Relaxed surfaces of N3Ti4Ge2 (P63/mmc)

Miller indices refer to the conventional cell with roughly a = 3.0 Å, c = 28.1 Å. A slab's termination, or an adsorbate's site, needn't be the most stable one. Unless it was free, the lattice is the bulk crystal's, which may come from another functional.

A (0001) slab with CO added as an adsorbate (CGe12N18OTi24), relaxed in RPBE with the first 45 atoms held:
56
Lattice="0 5.2749 0 -4.5682 2.6375 0 0 0 39.8974" pbc="T T F"
Ge -3.045 1.758 5.858
Ge 0 1.758 5.858
Ge -1.523 4.396 5.858
Ti 0 0 8.174
Ti -1.523 2.637 8.174
Ti -3.045 5.275 8.174
N -1.523 0.879 9.291
N -3.045 3.517 9.291
N 0 3.517 9.291
Ti -3.045 1.758 10.519
Ti 0 1.758 10.519
Ti -1.523 4.396 10.519
N 0 0 11.775
N -1.523 2.637 11.775
N -3.045 5.275 11.775
Ti -1.523 0.879 13.034
Ti -3.045 3.517 13.034
Ti 0 3.517 13.034
N -3.045 1.758 14.236
N 0 1.758 14.236
N -1.523 4.396 14.236
Ti 0 0 15.393
Ti -1.523 2.637 15.393
Ti -3.045 5.275 15.393
Ge -1.523 0.879 17.459
Ge -3.045 3.517 17.459
Ge 0 3.517 17.459
Ge -1.523 0.879 19.939
Ge -3.045 3.517 19.939
Ge 0 3.517 19.939
Ti 0 0 22.004
Ti -1.523 2.637 22.004
Ti -3.045 5.275 22.004
N -3.045 1.758 23.161
N 0 1.758 23.161
N -1.523 4.396 23.161
Ti -1.523 0.879 24.363
Ti -3.045 3.517 24.363
Ti 0 3.517 24.363
N 0 0 25.622
N -1.523 2.637 25.622
N -3.045 5.275 25.622
Ti -3.045 1.758 26.878
Ti 0 1.758 26.878
Ti -1.523 4.396 26.878
N -1.523 0.879 28.107
N -3.045 3.517 28.107
N 0 3.517 28.107
Ti 0 0 29.226
Ti -1.523 2.637 29.226
Ti -3.045 5.275 29.226
Ge -3.046 1.758 31.527
Ge 0 1.758 31.525
Ge -1.523 4.396 31.527
C -4.429 4.111 36.167
O -3.362 4.115 36.567

A (0001) slab with CO added as an adsorbate (CGe12N18OTi24), relaxed in RPBE with the first 45 atoms held:
56
Lattice="0 5.2749 0 -4.5682 2.6375 0 0 0 39.8974" pbc="T T F"
Ge -3.045 1.758 5.858
Ge 0 1.758 5.858
Ge -1.523 4.396 5.858
Ti 0 0 8.174
Ti -1.523 2.637 8.174
Ti -3.045 5.275 8.174
N -1.523 0.879 9.291
N -3.045 3.517 9.291
N 0 3.517 9.291
Ti -3.045 1.758 10.519
Ti 0 1.758 10.519
Ti -1.523 4.396 10.519
N 0 0 11.775
N -1.523 2.637 11.775
N -3.045 5.275 11.775
Ti -1.523 0.879 13.034
Ti -3.045 3.517 13.034
Ti 0 3.517 13.034
N -3.045 1.758 14.236
N 0 1.758 14.236
N -1.523 4.396 14.236
Ti 0 0 15.393
Ti -1.523 2.637 15.393
Ti -3.045 5.275 15.393
Ge -1.523 0.879 17.459
Ge -3.045 3.517 17.459
Ge 0 3.517 17.459
Ge -1.523 0.879 19.939
Ge -3.045 3.517 19.939
Ge 0 3.517 19.939
Ti 0 0 22.004
Ti -1.523 2.637 22.004
Ti -3.045 5.275 22.004
N -3.045 1.758 23.161
N 0 1.758 23.161
N -1.523 4.396 23.161
Ti -1.523 0.879 24.363
Ti -3.045 3.517 24.363
Ti 0 3.517 24.363
N 0 0 25.622
N -1.523 2.637 25.622
N -3.045 5.275 25.622
Ti -3.045 1.758 26.878
Ti 0 1.758 26.878
Ti -1.523 4.396 26.878
N -1.521 0.879 28.097
N -3.044 3.516 28.102
N -4.567 6.153 28.102
Ti -0.014 0.008 29.231
Ti -1.523 2.621 29.234
Ti -3.032 5.283 29.234
Ge -3.132 1.809 31.442
Ge -1.519 4.294 31.435
Ge -4.477 4.442 31.435
C -1.498 6.137 32.936
O -1.495 6.135 34.11

A (0001) slab with CO added as an adsorbate (CGe12N18OTi24), relaxed in RPBE with the first 45 atoms held:
56
Lattice="0 5.2749 0 -4.5682 2.6375 0 0 0 39.8974" pbc="T T F"
Ge -3.045 1.758 5.858
Ge 0 1.758 5.858
Ge -1.523 4.396 5.858
Ti 0 0 8.174
Ti -1.523 2.637 8.174
Ti -3.045 5.275 8.174
N -1.523 0.879 9.291
N -3.045 3.517 9.291
N 0 3.517 9.291
Ti -3.045 1.758 10.519
Ti 0 1.758 10.519
Ti -1.523 4.396 10.519
N 0 0 11.775
N -1.523 2.637 11.775
N -3.045 5.275 11.775
Ti -1.523 0.879 13.034
Ti -3.045 3.517 13.034
Ti 0 3.517 13.034
N -3.045 1.758 14.236
N 0 1.758 14.236
N -1.523 4.396 14.236
Ti 0 0 15.393
Ti -1.523 2.637 15.393
Ti -3.045 5.275 15.393
Ge -1.523 0.879 17.459
Ge -3.045 3.517 17.459
Ge 0 3.517 17.459
Ge -1.523 0.879 19.939
Ge -3.045 3.517 19.939
Ge 0 3.517 19.939
Ti 0 0 22.004
Ti -1.523 2.637 22.004
Ti -3.045 5.275 22.004
N -3.045 1.758 23.161
N 0 1.758 23.161
N -1.523 4.396 23.161
Ti -1.523 0.879 24.363
Ti -3.045 3.517 24.363
Ti 0 3.517 24.363
N 0 0 25.622
N -1.523 2.637 25.622
N -3.045 5.275 25.622
Ti -3.045 1.758 26.878
Ti 0 1.758 26.878
Ti -1.523 4.396 26.878
N -3.039 3.513 28.101
N 0 3.524 28.101
N -1.529 6.151 28.101
Ti -1.53 2.641 29.235
Ti -3.039 5.279 29.235
Ti 0 5.267 29.235
Ge 0 1.758 31.226
Ge -3.045 1.758 31.539
Ge -1.523 4.396 31.539
C 0 1.758 33.184
O 0 1.758 34.339
